Relaxed surfaces of TlGaSi3As4 (C2/m)

Miller indices refer to the conventional cell with roughly a = 12.9 Å, b = 7.5 Å, c = 9.5 Å, beta = 103.1°. A slab's termination, or an adsorbate's site, needn't be the most stable one. Unless it was free, the lattice is the bulk crystal's, which may come from another functional.

A (001) slab (16 As, 4 Ga, 12 Si and 4 Tl atoms), relaxed in r2SCAN+rVV10:
36
Lattice="7.4616 0 0 3.7308 6.4777 0 0 0 33.3196" pbc="T T F"
Tl 3.731 3.169 7.419
As 7.462 1.16 9.686
As 5.559 4.334 9.677
As 9.364 4.334 9.677
As 3.731 1.179 9.787
Si 3.731 5.445 10.695
Ga 7.462 5.42 10.74
Si 1.861 2.235 10.775
Si 5.6 2.235 10.775
Ga 3.731 5.478 13.041
Si 1.857 2.215 13.127
Si 5.604 2.215 13.127
Si 7.462 5.45 13.122
As 1.895 0.078 14.139
As 5.566 0.078 14.139
As 3.731 3.277 14.101
As 7.462 3.294 14.211
Tl 3.731 1.192 16.655
Tl 3.731 5.465 16.665
As 7.462 3.364 19.109
As 1.836 0.102 19.18
As 5.626 0.102 19.18
As 3.731 3.38 19.219
Si 7.462 1.207 20.197
Si 5.604 4.442 20.193
Si 9.319 4.442 20.193
Ga 3.731 1.179 20.278
Si 5.6 4.422 22.545
Si 9.323 4.422 22.545
Si 3.731 1.212 22.624
Ga 7.462 1.238 22.579
As 3.731 5.479 23.533
As 1.902 2.323 23.642
As 5.559 2.323 23.642
As 7.462 5.497 23.633
Tl 3.731 3.488 25.9

A (001) slab (24 As, 6 Ga, 18 Si and 6 Tl atoms), relaxed in r2SCAN+rVV10 with the first 20 atoms held:
54
Lattice="7.4616 0 0 3.7308 6.4777 0 0 0 42.7795" pbc="T T F"
Tl 3.731 1.224 16.66
Tl 3.731 5.434 16.66
As 7.462 3.385 19.088
As 1.853 0.092 19.159
As 5.609 0.092 19.159
As 3.731 3.377 19.258
Si 7.462 1.208 20.126
Si 5.612 4.446 20.209
Si 9.311 4.446 20.209
Ga 3.731 1.169 20.299
Ga 7.462 1.229 22.48
Si 5.612 4.43 22.57
Si 9.311 4.43 22.57
Si 3.731 1.191 22.653
As 3.731 5.499 23.521
As 1.878 2.306 23.62
As 5.584 2.306 23.62
As 7.462 5.491 23.692
Tl 7.462 1.175 26.12
Tl 3.731 3.443 26.12
Tl 3.731 3.169 7.419
As 7.462 1.164 9.687
As 5.56 4.338 9.677
As 9.363 4.338 9.677
As 3.731 1.18 9.789
Si 3.731 5.448 10.694
Ga 7.462 5.422 10.744
Si 1.861 2.239 10.775
Si 5.6 2.239 10.775
Ga 3.731 5.485 13.04
Si 1.855 2.216 13.127
Si 5.607 2.216 13.127
Si 7.462 5.453 13.126
As 1.895 0.08 14.143
As 5.567 0.08 14.143
As 3.731 3.281 14.094
As 7.462 3.296 14.214
As 1.836 2.319 28.636
As 5.626 2.319 28.636
As 7.462 5.581 28.565
As 3.731 5.595 28.686
Si 1.876 0.183 29.652
Si 5.586 0.183 29.652
Ga 3.731 3.392 29.739
Si 7.462 3.423 29.653
Si 1.869 0.16 32.004
Si 5.592 0.16 32.004
Ga 7.462 3.455 32.035
Si 3.731 3.429 32.085
As 7.462 1.218 32.99
As 3.731 1.235 33.092
As 5.56 4.539 33.103
As 9.363 4.539 33.103
Tl 3.731 5.707 35.361
